Relaxed crystal structures

HgSO4 (Pmn21), relaxed in r2SCAN:
{"group": "Pmn2_1", "cell": {"a": 6.627, "b": 4.797, "c": 4.849}, "sites": [["Hg", "2a", 0, 0.3241, 0], ["S", "2a", 0, 0.8231, 0.4889], ["O", "4b", 0.1775, 0.6861, 0.3567], ["O", "2a", 0, 0.1265, 0.4345], ["O", "2a", 0, 0.7855, 0.7909]]}

Ge2O3S (C2), relaxed in r2SCAN:
{"group": "I2", "cell": {"a": 7.955, "b": 4.976, "c": 5.476, "beta": 82.68}, "sites": [["Ge", "4c", 0.8728, 0, 0.7464], ["S", "2a", 0, 0.2457, 0], ["O", "2b", 0, 0.8468, 0.5], ["O", "4c", 0.7506, 0.2404, 0.6096]]}

Au2SO4 (C222), relaxed in r2SCAN:
{"group": "C222", "cell": {"a": 4.39, "b": 11.474, "c": 4.14}, "sites": [["Au", "4k", 0.25, 0.25, 0.2284], ["S", "2a", 0, 0, 0], ["O", "8l", 0.1978, 0.072, 0.212]]}

Au4O(SO4) (P-4), relaxed in r2SCAN:
{"group": "P-4", "cell": {"a": 5.775, "c": 6.001}, "sites": [["Au", "4h", 0.2465, 0.3452, 0.3203], ["S", "1a", 0, 0, 0], ["O", "4h", 0.9797, 0.2126, 0.1377], ["O", "1d", 0.5, 0.5, 0.5]]}

Au2O (Pn-3m), relaxed in r2SCAN:
{"group": "Pn-3m", "origin": 1, "cell": {"a": 4.728}, "sites": [["Au", "4b", 0.25, 0.25, 0.25], ["O", "2a", 0, 0, 0]]}

Au2SO3 (R-3), relaxed in r2SCAN:
{"group": "R-3", "cell": {"a": 9.783, "c": 8.72}, "sites": [["Au", "3a", 0, 0, 0], ["Au", "9d", 0.5, 0, 0.5], ["S", "6c", 0, 0, 0.2607], ["O", "18f", 0.1587, 0.121, 0.3233]]}

Au2SO4 (C222), relaxed in PBE:
{"group": "C222", "cell": {"a": 5.184, "b": 11.329, "c": 4.827}, "sites": [["Au", "4k", 0.25, 0.25, 0.1542], ["S", "2a", 0, 0, 0], ["O", "8l", 0.1655, 0.0734, 0.1888]]}
